Relaxed structures: Im-3m V(100) on Pm-3m SrMg(100)

2 cells of V(100) on 1 of SrMg(100), with [011] along [010]; the film is strained by −0.8% and −0.8% in the plane and +0.9% along its normal. The learned potential PET-MAD placed the film on the substrate, for up to three pairs of terminations. DFT then relaxed up to 6 Å on each side of the interface, with the rest of the substrate held and the rest of the film rigid, and the same atoms of each slab alone.

The interface (Mg3Sr3V16), relaxed in r2SCAN+rVV10:
22
Lattice="4.1791 0 0 0 4.1791 0 0 0 35.84" pbc="T T F"
Sr 4.177 0.006 6.858
Mg 2.089 2.093 8.926
Sr 4.176 0 10.986
Mg 2.088 2.09 13.062
Sr 0 0 15.058
Mg 2.09 2.089 16.739
V 0.003 2.08 18.767
V 2.094 4.178 18.768
V 2.099 2.086 20.047
V 0.01 4.175 20.122
V 0.014 2.087 21.595
V 2.103 4.177 21.595
V 2.106 2.089 23.111
V 0.016 4.178 23.111
V 2.106 0 24.562
V 0.017 2.089 24.562
V 2.105 2.088 26.098
V 0.016 4.177 26.098
V 0.015 2.084 27.604
V 2.104 4.174 27.604
V 2.101 2.081 28.96
V 0.011 4.171 28.96

The strained slab of Im-3m V(100) alone (V16), relaxed in r2SCAN+rVV10:
16
Lattice="4.1791 0 0 0 4.1791 0 0 0 24" pbc="T T F"
V 0.007 2.082 6.938
V 2.097 4.172 6.938
V 2.1 2.087 8.248
V 0.011 4.176 8.248
V 2.102 0 9.749
V 0.013 2.089 9.749
V 0.015 0.002 11.285
V 2.104 2.091 11.285
V 2.105 0.003 12.728
V 0.016 2.092 12.728
V 0.015 0.001 14.264
V 2.104 2.091 14.264
V 0.014 2.087 15.77
V 2.103 4.177 15.77
V 2.1 2.084 17.126
V 0.01 4.174 17.126

The interface (Mg3Sr3V16), relaxed in r2SCAN+rVV10:
22
Lattice="4.1791 0 0 0 4.1791 0 0 0 38.4" pbc="T T F"
Mg 2.089 2.089 7.451
Sr 0 0 9.494
Mg 2.093 2.092 11.584
Sr 0.004 0.003 13.605
Mg 2.093 2.092 15.57
Sr 0.002 0.002 17.756
V 2.091 0.007 20.693
V 4.178 2.096 20.693
V 0.01 0.014 21.956
V 2.1 2.104 22.007
V 2.108 0.021 23.503
V 0.018 2.11 23.503
V 0.028 0.03 25.024
V 2.117 2.119 25.03
V 2.123 0.036 26.456
V 0.034 2.126 26.456
V 0.033 0.035 27.993
V 2.122 2.124 27.993
V 2.121 0.031 29.499
V 0.032 2.121 29.499
V 0.028 0.028 30.855
V 2.118 2.118 30.855
